Relaxed structures from a DFT study of interstitial H in amorphous InGaZnO4 (cooled at 3 K/ps)

They can include metastable forms and reference structures, such as a clean host or a free molecule. Learned potentials proposed many of the starting structures, and made any amorphous part.

A periodic cell (Ga24HIn24O96Zn24, charge +1), relaxed in HSE06:
169
Lattice="12.899 0 0 0 12.899 0 0 0 12.899" pbc="T T T"
O 11.231 3.455 0.034
O 5.212 3.831 0.234
O 5.466 6.611 0.23
O 1.758 2.915 0.314
O 7.851 4.642 0.255
O 2.298 7.789 0.535
O 8.079 8.217 0.453
O 10.983 8.619 0.513
O 8.686 10.983 0.71
O 0.235 5.283 0.814
O 6.911 1.644 0.927
Ga 9.618 7.388 0.872
Zn 2.067 0.941 1.055
Ga 5.211 1.051 1.098
Ga 6.256 5.134 1.07
O 3.353 10.348 1.128
Zn 3.543 3.501 1.189
In 4.404 8.324 1.189
Zn 1.515 9.639 1.175
In 8.444 0.193 1.279
In 9.749 4.392 1.378
Zn 10.382 10.213 1.427
In 12.862 3.319 1.454
O 5.284 12.149 1.572
Ga 11.572 0.216 1.735
In 1.777 6.206 1.812
O 3.722 1.71 1.933
Zn 7.577 9.58 1.89
O 0.182 1.294 2.09
O 10.115 1.233 2.153
O 9.564 6.411 2.442
O 2.965 4.709 2.491
O 11.284 11.488 2.541
Ga 3.739 11.567 2.457
O 5.813 9.101 2.587
O 2.197 12.508 2.734
O 11.384 4.005 2.788
O 6.108 5.463 2.843
O 3.398 7.377 2.869
O 8.604 3.693 2.956
O 9.271 9.424 2.976
O 1.194 9.603 3.056
O 8.049 12.166 3.132
O 0.748 6.772 3.519
Ga 1.099 0.774 3.688
O 5.665 1.478 3.713
Zn 10.107 2.436 3.715
Zn 12.002 5.587 3.69
In 7.96 5.525 3.79
Zn 7.174 2.623 3.908
In 4.185 5.653 3.893
Zn 6.318 12.542 3.935
Zn 9.972 7.962 3.989
Ga 2.004 8.187 3.982
In 9.71 11.26 4.032
O 2.01 2.266 4.092
O 4.608 11.321 4.089
Ga 3.921 1.999 4.183
Ga 5.09 9.437 4.235
In 0.173 10.522 4.577
O 12.755 12.657 4.573
O 4.128 3.698 4.923
O 3.47 8.927 4.916
O 8.654 1.951 5.037
O 11.278 6.898 5.012
O 11.112 9.941 5.03
O 8.454 7.052 5.064
O 11.393 2.14 5.243
O 7.249 4.165 5.254
O 0.024 4.577 5.333
Zn 1.937 3.793 5.395
O 6.368 9.274 5.512
O 5.193 6.288 5.609
Zn 3.368 11.94 5.553
O 2.374 5.787 5.692
O 0.978 8.559 5.684
O 3.61 0.906 5.768
O 7.001 12.37 5.787
O 9.977 12.463 5.798
Ga 11.617 0.444 5.868
In 0.37 6.59 5.955
Zn 6.724 7.439 6.034
Zn 5.585 4.255 6.057
O 1.587 11.179 6.062
Ga 8.413 0.54 6.153
Ga 11.693 3.618 6.233
Zn 9.847 6.519 6.348
Zn 8.466 3.406 6.532
O 10.121 4.589 6.539
In 2.629 9.345 6.806
Zn 11.036 9.4 6.827
In 6.279 10.82 6.866
O 4.181 10.873 6.987
O 1.861 2.933 7.23
In 3.725 5.999 7.214
Ga 3.068 1.561 7.417
O 12.457 0.462 7.483
O 7.927 1.574 7.639
O 7.357 7.026 7.819
O 10.245 7.898 7.809
O 5.302 4.703 7.889
O 3.548 7.872 7.938
O 0.01 6.225 8.009
O 11.923 10.55 8.021
In 0.805 11.805 7.98
O 11.959 3.404 8.082
O 7.733 10.22 8.212
O 4.589 2.099 8.332
Zn 6.193 1.058 8.542
O 8.393 4.122 8.501
O 2.658 0.128 8.639
In 0.963 4.375 8.576
Zn 10.387 4.572 8.554
O 2.157 10.343 8.705
O 5.737 12.093 8.733
Ga 3.925 11.332 8.824
Zn 11.845 1.597 8.895
O 2.943 4.968 8.918
In 8.473 8.347 8.873
In 6.768 5.525 9.132
Zn 11.701 7.214 9.19
Ga 4.301 3.677 9.272
Ga 8.481 2.483 9.355
O 5.025 9.768 9.409
O 9.993 1.442 9.627
Ga 4.19 8.166 9.624
Ga 6.646 10.611 9.703
Ga 11.36 10.639 9.749
O 10.732 5.608 10.13
O 7.171 1.496 10.269
O 5.322 6.906 10.308
O 11.415 8.866 10.34
O 0.071 11.567 10.259
O 5.756 4.118 10.469
O 9.814 11.27 10.458
Zn 8.859 0.033 10.564
O 3.112 2.754 10.559
O 0.511 4.249 10.626
O 8.018 6.53 10.568
O 7.72 9.255 10.62
O 12.481 1.538 10.704
O 2.695 8.358 10.699
In 3.18 0.719 10.822
In 1.795 10.268 10.79
O 3.513 11.484 10.767
O 8.92 3.481 11.075
H 6.568 12.639 11.071
Ga 9.148 5.302 11.268
O 6.799 11.709 11.259
O 0.16 7.085 11.49
Ga 0.054 0.01 11.583
Ga 1.974 3.766 11.581
Zn 4.729 5.377 11.645
In 10.649 1.88 11.734
Ga 1.996 7.059 11.758
In 6.693 7.802 11.809
Zn 8.729 10.386 11.839
In 12.08 5.241 11.866
O 2.8 5.417 11.938
In 7.009 2.819 12.039
Ga 12.164 8.62 12.013
O 1.746 0.097 12.239
O 4.725 0.547 12.221
O 8.947 0.895 12.287
O 0.554 9.872 12.417
O 5.386 9.309 12.5
In 4.855 11.282 12.499
O 10.181 5.945 12.706
O 11.62 0.06 12.814

A periodic cell (Ga24HIn24O96Zn24, charge +1), relaxed in r2SCAN:
169
Lattice="12.899 0 0 0 12.899 0 0 0 12.899" pbc="T T T"
O 11.219 3.442 0.052
O 5.441 6.68 0.211
O 1.774 2.892 0.29
O 5.189 3.895 0.261
O 7.829 4.699 0.258
O 8.143 8.301 0.374
O 2.287 7.812 0.526
O 11.025 8.613 0.519
O 0.218 5.269 0.832
O 8.661 11.007 0.753
Ga 9.637 7.4 0.86
Zn 2.067 0.914 1.049
O 6.921 1.744 1.07
Ga 6.231 5.219 1.079
In 4.39 8.42 1.147
O 3.315 10.32 1.139
Zn 3.516 3.532 1.175
Zn 1.479 9.651 1.2
In 8.408 0.21 1.329
Ga 5.231 1.107 1.26
In 9.754 4.403 1.395
Zn 10.387 10.215 1.391
In 12.876 3.304 1.478
O 5.326 12.163 1.564
Ga 11.555 0.205 1.73
In 1.763 6.233 1.802
Zn 7.567 9.601 1.891
O 3.678 1.757 1.993
O 0.18 1.262 2.066
O 10.106 1.236 2.165
O 9.55 6.416 2.428
Ga 3.754 11.543 2.408
O 2.919 4.705 2.501
O 11.287 11.471 2.531
O 5.826 9.095 2.584
O 2.217 12.515 2.722
O 11.379 3.986 2.817
O 6.088 5.507 2.853
O 3.389 7.401 2.858
O 9.275 9.402 2.947
O 8.596 3.689 2.967
O 1.181 9.601 3.073
O 8.03 12.175 3.197
O 0.729 6.775 3.533
O 5.646 1.463 3.644
Ga 1.086 0.759 3.685
Zn 10.099 2.439 3.728
Zn 11.994 5.577 3.691
In 7.949 5.529 3.801
Zn 7.159 2.606 3.88
In 4.151 5.675 3.898
Zn 9.991 7.975 3.995
Ga 2.006 8.188 3.99
In 9.709 11.229 4.026
Zn 6.284 12.528 3.963
Ga 3.871 2.011 4.108
O 1.941 2.293 4.067
O 4.604 11.312 4.066
Ga 5.083 9.423 4.229
In 0.164 10.512 4.603
O 12.732 12.646 4.566
O 4.105 3.691 4.897
O 3.469 8.92 4.94
O 8.633 1.952 5.048
O 11.261 6.881 5.008
O 11.093 9.9 5.027
O 8.454 7.071 5.058
O 11.375 2.124 5.242
O 7.213 4.146 5.245
O 0 4.568 5.347
Zn 1.907 3.809 5.362
O 6.386 9.269 5.493
Zn 3.358 11.941 5.517
O 5.19 6.296 5.614
O 3.58 0.914 5.708
O 2.374 5.798 5.657
O 0.959 8.574 5.705
O 9.963 12.435 5.807
O 6.897 12.459 5.842
Ga 11.604 0.43 5.876
In 0.354 6.592 5.949
Zn 6.724 7.43 6.022
Ga 8.409 0.518 6.141
Zn 5.545 4.239 6.051
O 1.583 11.201 6.082
Ga 11.665 3.602 6.244
Zn 9.825 6.511 6.353
Zn 8.432 3.404 6.534
O 10.084 4.58 6.539
In 2.615 9.374 6.832
Zn 11.078 9.373 6.83
In 6.279 10.799 6.867
O 4.177 10.896 6.961
O 1.788 2.918 7.177
In 3.708 6.019 7.215
Ga 3.015 1.569 7.361
O 12.416 0.449 7.504
O 7.908 1.535 7.661
O 7.431 6.988 7.775
O 10.293 7.869 7.789
O 5.307 4.724 7.88
O 0.002 6.176 8.002
O 3.54 7.895 7.952
O 11.973 10.517 8.023
In 0.83 11.832 8.027
O 11.884 3.348 8.101
Zn 6.097 1.055 8.205
O 4.559 2.16 8.209
O 7.812 10.268 8.167
O 8.361 4.03 8.517
O 2.663 0.161 8.62
In 0.929 4.318 8.566
Zn 10.331 4.545 8.557
O 5.755 12.146 8.68
In 8.518 8.361 8.821
O 2.222 10.38 8.768
Ga 3.967 11.377 8.809
Zn 11.72 1.536 8.909
O 2.917 4.955 8.893
In 6.783 5.524 9.122
Ga 4.303 3.692 9.248
Zn 11.724 7.157 9.184
Ga 8.431 2.38 9.384
O 5.111 9.813 9.354
Ga 4.224 8.24 9.612
O 9.86 1.25 9.7
Ga 6.749 10.682 9.684
Ga 11.449 10.553 9.768
O 10.713 5.555 10.133
O 6.855 1.658 10.27
O 5.321 6.935 10.279
O 11.495 8.771 10.309
O 0.12 11.578 10.257
O 3.123 2.769 10.527
O 5.725 4.159 10.476
H 6.849 0.727 10.593
O 0.507 4.219 10.623
O 8.007 6.488 10.579
O 7.738 9.199 10.55
O 12.401 1.547 10.696
O 9.967 11.07 10.651
O 2.772 8.427 10.752
O 3.666 11.569 10.773
Zn 8.953 12.647 10.794
In 3.236 0.755 10.871
In 1.908 10.371 10.895
O 8.865 3.425 11.086
O 7.08 11.777 11.141
Ga 9.128 5.263 11.287
O 0.196 7.054 11.501
Ga 0.021 0.029 11.572
Ga 1.986 3.776 11.569
Zn 4.719 5.429 11.614
Ga 2.028 7.088 11.741
In 10.569 1.876 11.761
In 6.692 7.819 11.772
In 12.079 5.222 11.867
O 2.805 5.429 11.937
Zn 8.653 10.225 11.922
Ga 12.204 8.602 12.008
In 6.93 2.884 12.142
O 1.735 0.072 12.221
O 4.792 0.715 12.303
O 8.817 0.932 12.302
O 0.556 9.897 12.425
In 5.238 11.476 12.363
O 5.499 9.43 12.51
O 10.183 5.939 12.701
O 11.565 0.064 12.8

A periodic cell (Ga24HIn24O96Zn24, charge +1), relaxed in HSE06:
169
Lattice="12.899 0 0 0 12.899 0 0 0 12.899" pbc="T T T"
O 11.207 3.446 0.043
O 5.453 6.688 0.221
O 1.762 2.911 0.299
O 5.195 3.911 0.263
O 7.829 4.697 0.291
O 8.141 8.303 0.359
O 2.305 7.789 0.535
O 11.012 8.619 0.506
O 8.658 11.006 0.743
O 0.226 5.265 0.836
Ga 9.631 7.4 0.841
Zn 2.07 0.935 1.04
O 6.911 1.712 0.996
Ga 5.218 1.085 1.145
Ga 6.23 5.229 1.091
Zn 3.52 3.524 1.191
In 4.399 8.416 1.164
Zn 1.491 9.641 1.207
O 3.32 10.286 1.19
In 8.416 0.208 1.311
In 9.747 4.412 1.4
Zn 10.378 10.221 1.397
In 12.854 3.306 1.458
O 5.309 12.157 1.502
Ga 11.555 0.221 1.733
In 1.769 6.225 1.81
O 3.713 1.738 1.947
Zn 7.575 9.604 1.886
O 0.177 1.284 2.075
O 10.102 1.243 2.159
O 9.53 6.431 2.416
Ga 3.768 11.559 2.396
O 2.949 4.725 2.497
O 11.268 11.493 2.528
O 5.832 9.096 2.587
O 2.226 12.521 2.704
O 11.375 4 2.796
O 6.09 5.515 2.863
O 3.389 7.402 2.874
O 8.599 3.701 2.978
O 9.275 9.422 2.963
O 1.132 9.585 3.076
O 8.044 12.196 3.18
O 0.747 6.764 3.533
Ga 1.106 0.762 3.669
O 5.653 1.484 3.699
Zn 10.094 2.438 3.729
Zn 12.011 5.575 3.692
In 7.943 5.529 3.801
Zn 7.163 2.626 3.919
In 4.153 5.681 3.905
Zn 9.968 7.956 3.971
Ga 2 8.197 3.985
In 9.714 11.249 4.022
Zn 6.305 12.554 3.967
O 1.983 2.276 4.068
O 4.622 11.335 4.052
Ga 3.898 2.011 4.153
Ga 5.082 9.443 4.22
In 0.169 10.518 4.611
O 12.76 12.656 4.566
O 4.108 3.703 4.912
O 3.455 8.967 4.915
O 11.27 6.892 4.997
O 11.106 9.946 5.04
O 8.637 1.969 5.08
O 8.45 7.058 5.057
O 11.375 2.133 5.248
O 7.221 4.169 5.265
O -0.001 4.569 5.346
Zn 1.913 3.798 5.375
O 6.361 9.27 5.501
Zn 3.365 11.933 5.519
O 5.169 6.302 5.621
O 3.577 0.907 5.737
O 2.368 5.788 5.685
O 0.975 8.556 5.709
O 6.938 12.433 5.836
O 9.971 12.46 5.791
Ga 11.619 0.437 5.864
In 0.363 6.586 5.948
Zn 6.716 7.432 6.024
Zn 5.548 4.267 6.059
O 1.582 11.189 6.082
Ga 8.417 0.527 6.159
Ga 11.669 3.608 6.249
Zn 9.846 6.518 6.338
Zn 8.441 3.42 6.548
O 10.098 4.591 6.556
In 2.623 9.365 6.82
Zn 11.064 9.401 6.834
In 6.271 10.807 6.857
O 4.178 10.885 6.964
O 1.787 2.915 7.195
In 3.699 6.016 7.227
Ga 3.013 1.568 7.38
O 12.419 0.435 7.497
O 7.899 1.521 7.683
O 7.403 6.988 7.79
O 10.272 7.888 7.79
O 5.296 4.732 7.895
O 3.54 7.892 7.947
O 12.892 6.167 7.992
O 11.973 10.524 8.034
In 0.826 11.819 8.015
O 11.893 3.345 8.099
O 4.551 2.156 8.232
O 7.787 10.26 8.156
Zn 6.092 1.05 8.255
O 8.366 4.026 8.531
O 2.655 0.153 8.628
In 0.925 4.323 8.573
Zn 10.341 4.533 8.567
O 2.21 10.371 8.748
O 5.74 12.13 8.679
In 8.491 8.367 8.793
Ga 3.958 11.356 8.81
Zn 11.726 1.53 8.9
O 2.907 4.947 8.889
In 6.771 5.523 9.133
Zn 11.716 7.161 9.176
Ga 4.291 3.691 9.259
Ga 8.43 2.379 9.397
O 5.095 9.805 9.367
Ga 4.213 8.229 9.612
O 9.864 1.266 9.701
Ga 6.736 10.667 9.673
Ga 11.46 10.548 9.777
O 10.717 5.555 10.14
O 6.867 1.659 10.296
O 5.313 6.939 10.288
O 11.538 8.773 10.31
O 0.126 11.57 10.266
O 3.111 2.759 10.533
O 5.715 4.161 10.479
O 7.731 9.178 10.53
H 6.858 0.741 10.638
O 0.503 4.221 10.627
O 7.983 6.459 10.598
O 9.963 11.053 10.63
O 12.391 1.534 10.693
O 2.747 8.405 10.733
In 3.215 0.739 10.838
O 3.629 11.543 10.767
Zn 8.967 12.641 10.77
In 1.891 10.339 10.865
O 8.851 3.429 11.102
O 7.081 11.752 11.127
Ga 9.139 5.262 11.28
O 0.195 7.045 11.533
Ga 0.032 0.029 11.57
Ga 1.983 3.772 11.569
Zn 4.717 5.438 11.628
In 10.582 1.868 11.764
Ga 2.025 7.08 11.752
In 6.686 7.82 11.769
In 12.084 5.222 11.876
O 2.802 5.423 11.921
Zn 8.637 10.228 11.905
Ga 12.212 8.597 12.017
In 6.925 2.934 12.136
O 1.739 0.107 12.209
O 4.789 0.674 12.222
O 8.869 0.893 12.297
In 5.229 11.451 12.321
O 0.578 9.876 12.421
O 5.481 9.419 12.503
O 10.181 5.932 12.703
O 11.597 0.074 12.81

A periodic cell (Ga24HIn24O96Zn24, charge -1), relaxed in r2SCAN:
169
Lattice="12.899 0 0 0 12.899 0 0 0 12.899" pbc="T T T"
O 11.215 3.446 0.022
O 7.772 4.567 0.239
O 5.439 6.583 0.22
O 1.65 2.855 0.287
O 5.092 3.747 0.316
O 8.074 8.204 0.444
O 2.353 7.747 0.508
O 10.998 8.619 0.502
O 8.639 10.992 0.736
Zn 1.89 0.761 0.838
O 0.188 5.287 0.845
Ga 9.625 7.392 0.853
Ga 5.175 1.069 1.046
O 6.884 1.698 1.088
Ga 6.172 5.069 1.071
In 4.303 8.411 1.162
In 8.447 0.225 1.31
Zn 3.421 3.327 1.272
In 9.705 4.353 1.327
O 3.299 10.338 1.343
Zn 1.333 10.399 1.319
H 1.104 12.064 1.315
Zn 10.348 10.208 1.387
In 12.821 3.3 1.473
O 5.351 12.144 1.453
Ga 11.648 0.199 1.724
O 3.512 1.419 1.718
In 1.792 6.204 1.777
Zn 7.549 9.551 1.859
O 10.183 1.246 2.127
O 0.256 1.285 2.161
O 9.571 6.392 2.414
O 2.9 4.629 2.516
O 11.254 11.479 2.498
Ga 3.884 11.608 2.506
O 5.832 8.993 2.561
O 11.34 3.991 2.801
O 8.579 3.681 2.929
O 6.065 5.41 2.854
O 3.369 7.348 2.895
O 9.25 9.421 2.956
O 0.991 9.588 3.038
O 8.087 12.246 3.172
O 0.734 6.748 3.51
Zn 11.98 5.607 3.617
O 2.542 12.361 3.572
Ga 1.196 0.717 3.718
O 5.577 1.496 3.67
Zn 10.094 2.428 3.695
In 7.959 5.551 3.738
Zn 7.13 2.631 3.825
In 4.134 5.623 3.909
Ga 1.968 8.247 3.894
Zn 10.002 8.016 4.002
In 9.713 11.263 4.026
Zn 6.374 12.596 3.975
O 4.879 11.304 4.077
O 2.082 2.22 4.202
Ga 5.123 9.418 4.198
Ga 3.951 1.955 4.446
O 12.728 12.656 4.534
In 0.154 10.522 4.649
O 3.42 9.073 4.818
O 8.611 1.936 4.969
O 4.147 3.704 5.023
O 11.266 6.882 4.977
O 8.456 7.074 5.036
O 11.056 9.895 5.032
O 11.355 2.138 5.237
O 7.262 4.175 5.209
O 0.027 4.557 5.307
Zn 1.919 3.788 5.414
Zn 3.309 11.938 5.417
O 6.364 9.221 5.514
O 5.183 6.291 5.623
O 2.379 5.762 5.672
O 0.983 8.555 5.659
O 7.047 12.37 5.805
O 10.001 12.464 5.809
Ga 11.639 0.447 5.858
In 0.37 6.588 5.899
O 3.771 0.869 5.962
Zn 6.733 7.413 6.028
Ga 8.444 0.554 6.145
Zn 5.645 4.303 6.075
Ga 11.675 3.625 6.204
O 1.513 11.177 6.154
Zn 9.834 6.516 6.319
Zn 8.454 3.401 6.496
O 10.097 4.589 6.489
In 2.623 9.372 6.784
Zn 10.967 9.418 6.847
In 6.266 10.803 6.834
O 4.15 10.905 6.917
In 3.712 5.979 7.221
O 1.876 2.931 7.259
O 12.481 0.492 7.468
Ga 3.055 1.542 7.51
O 7.918 1.631 7.59
O 7.382 6.942 7.78
O 10.266 7.857 7.781
O 5.281 4.631 7.909
O 3.535 7.877 7.904
O 0.006 6.234 7.98
O 11.837 10.573 8.029
O 11.924 3.417 8.059
O 7.791 10.168 8.14
In 0.774 11.79 8.059
Zn 6.215 1.044 8.542
O 8.399 4.154 8.476
Zn 10.379 4.628 8.513
O 4.533 2.007 8.57
In 0.937 4.374 8.582
O 2.622 0.105 8.662
O 5.783 12.077 8.655
Zn 11.742 1.587 8.84
O 2.204 10.346 8.762
Ga 3.968 11.31 8.78
O 2.921 5 8.933
In 8.49 8.275 8.855
In 6.736 5.501 9.152
Zn 11.744 7.251 9.191
Ga 8.513 2.51 9.325
Ga 4.268 3.694 9.339
O 5.106 9.74 9.293
O 9.932 1.364 9.61
Ga 4.191 8.191 9.593
Ga 6.74 10.593 9.651
Ga 11.284 10.664 9.774
O 10.741 5.654 10.09
O 7.157 1.603 10.212
O 0.039 11.565 10.219
O 5.292 6.9 10.282
O 11.406 8.876 10.343
O 5.72 4.136 10.53
O 12.441 1.609 10.622
O 3.064 2.813 10.584
O 0.465 4.269 10.621
O 7.993 6.496 10.561
O 7.763 9.155 10.581
O 9.816 11.365 10.552
Zn 8.513 0.023 10.661
In 3.369 0.777 10.693
O 2.728 8.413 10.699
O 3.71 11.508 10.736
In 1.903 10.393 10.887
O 8.989 3.485 11.043
Ga 9.168 5.298 11.207
O 7.039 11.617 11.166
Ga 0.041 0.074 11.455
O 0.171 7.107 11.47
Ga 1.909 3.772 11.606
In 10.597 1.873 11.681
Zn 4.676 5.365 11.685
Ga 2.019 7.098 11.74
In 6.662 7.792 11.809
Zn 8.635 10.422 11.821
O 1.797 0.082 11.923
In 12.066 5.272 11.879
O 2.754 5.411 11.931
Ga 12.215 8.669 12.014
O 4.935 0.707 12.093
In 6.997 2.723 12.067
O 8.828 1.018 12.322
In 5.231 11.422 12.308
O 0.595 9.915 12.429
O 5.391 9.358 12.491
O 10.147 5.936 12.682
O 11.674 0.179 12.781

A periodic cell (Ga24HIn24O96Zn24, charge -1), relaxed in HSE06:
169
Lattice="12.899 0 0 0 12.899 0 0 0 12.899" pbc="T T T"
O 11.213 3.451 0.02
O 5.47 6.581 0.219
O 1.656 2.878 0.278
O 5.122 3.756 0.298
O 7.793 4.55 0.269
O 8.089 8.226 0.415
O 2.403 7.695 0.5
O 10.996 8.621 0.5
O 8.642 11.001 0.73
Zn 1.897 0.798 0.843
O 0.207 5.282 0.843
Ga 9.624 7.394 0.835
Ga 5.165 1.039 0.984
O 6.872 1.655 1.036
Ga 6.189 5.069 1.071
In 4.313 8.404 1.176
In 8.457 0.222 1.308
Zn 3.442 3.344 1.254
In 9.717 4.364 1.341
Zn 1.334 10.404 1.333
H 1.089 12.073 1.334
Zn 10.342 10.212 1.392
O 3.29 10.294 1.395
O 5.315 12.125 1.413
In 12.82 3.304 1.453
Ga 11.651 0.207 1.725
O 3.538 1.442 1.692
In 1.795 6.206 1.79
Zn 7.557 9.548 1.858
O 10.183 1.242 2.133
O 0.254 1.302 2.158
O 9.545 6.408 2.403
O 2.936 4.654 2.494
O 11.246 11.492 2.497
Ga 3.888 11.595 2.506
O 5.837 8.988 2.569
O 11.351 4.003 2.782
O 8.591 3.689 2.942
O 6.076 5.408 2.851
O 3.369 7.354 2.914
O 9.252 9.436 2.968
O 0.973 9.587 3.055
O 8.1 12.258 3.171
O 0.744 6.749 3.508
Zn 12.001 5.6 3.631
O 2.554 12.375 3.558
Ga 1.207 0.725 3.709
O 5.59 1.505 3.709
Zn 10.094 2.424 3.7
In 7.952 5.539 3.743
Zn 7.137 2.642 3.867
In 4.143 5.626 3.9
Ga 1.968 8.255 3.9
Zn 9.975 7.986 3.973
In 9.723 11.276 4.021
Zn 6.386 12.606 3.986
O 4.891 11.309 4.069
O 2.092 2.228 4.186
Ga 5.123 9.425 4.198
Ga 3.955 1.963 4.455
O 12.749 12.668 4.538
In 0.155 10.53 4.653
O 3.415 9.103 4.812
O 8.618 1.948 5
O 4.144 3.714 5.021
O 11.269 6.893 4.971
O 8.448 7.056 5.031
O 11.069 9.938 5.045
O 11.357 2.147 5.248
O 7.261 4.185 5.229
O 0.016 4.566 5.313
Zn 1.915 3.784 5.424
Zn 3.303 11.935 5.409
O 6.342 9.225 5.53
O 5.165 6.301 5.61
O 2.365 5.755 5.691
O 0.999 8.541 5.667
O 7.065 12.362 5.813
O 10.006 12.483 5.795
Ga 11.649 0.454 5.852
In 0.373 6.588 5.906
O 3.734 0.868 5.954
Zn 6.725 7.414 6.028
Zn 5.631 4.322 6.077
Ga 8.449 0.557 6.16
Ga 11.671 3.634 6.214
O 1.504 11.167 6.157
Zn 9.845 6.525 6.311
Zn 8.455 3.409 6.515
O 10.102 4.6 6.509
In 2.629 9.373 6.777
In 6.25 10.817 6.83
Zn 10.958 9.445 6.852
O 4.145 10.908 6.923
In 3.703 5.991 7.216
O 1.85 2.918 7.262
O 12.472 0.471 7.472
Ga 3.05 1.549 7.51
O 7.92 1.618 7.609
O 7.372 6.944 7.787
O 10.245 7.879 7.784
O 5.278 4.681 7.907
O 3.539 7.883 7.896
O 12.893 6.227 7.974
O 11.924 3.412 8.061
O 7.761 10.174 8.132
O 11.839 10.573 8.051
In 0.765 11.779 8.054
O 4.55 2.054 8.495
O 8.4 4.144 8.493
Zn 10.38 4.611 8.529
Zn 6.201 1.048 8.571
In 0.93 4.375 8.578
O 2.634 0.11 8.67
O 2.189 10.347 8.747
O 5.763 12.077 8.662
Zn 11.74 1.58 8.842
In 8.462 8.293 8.826
Ga 3.952 11.312 8.784
O 2.909 4.985 8.903
In 6.736 5.507 9.159
Zn 11.728 7.25 9.186
Ga 8.505 2.5 9.336
Ga 4.268 3.701 9.319
O 5.085 9.748 9.308
O 9.93 1.372 9.624
Ga 4.187 8.188 9.588
Ga 6.723 10.592 9.644
Ga 11.295 10.654 9.793
O 10.748 5.65 10.101
O 7.157 1.608 10.238
O 0.047 11.556 10.233
O 5.298 6.916 10.284
O 11.445 8.872 10.355
O 5.714 4.143 10.506
O 12.429 1.591 10.627
O 3.063 2.789 10.551
O 0.466 4.264 10.616
O 7.983 6.476 10.578
O 7.748 9.142 10.558
O 9.817 11.343 10.553
Zn 8.523 0.016 10.683
In 3.319 0.754 10.701
O 2.708 8.385 10.673
O 3.66 11.482 10.742
In 1.884 10.346 10.861
O 8.986 3.489 11.054
Ga 9.18 5.3 11.209
O 7.031 11.601 11.161
Ga 0.034 0.065 11.464
O 0.181 7.092 11.503
Ga 1.921 3.759 11.579
In 10.605 1.876 11.683
Zn 4.696 5.362 11.688
Ga 2.03 7.073 11.736
In 6.66 7.796 11.803
Zn 8.622 10.405 11.816
O 1.777 0.111 11.944
In 12.079 5.265 11.885
O 2.77 5.392 11.88
Ga 12.229 8.653 12.03
O 4.896 0.657 12.056
In 7.038 2.74 12.077
O 8.858 1.015 12.331
In 5.212 11.399 12.277
O 0.621 9.887 12.431
O 5.383 9.35 12.497
O 10.155 5.93 12.686
O 11.674 0.181 12.788
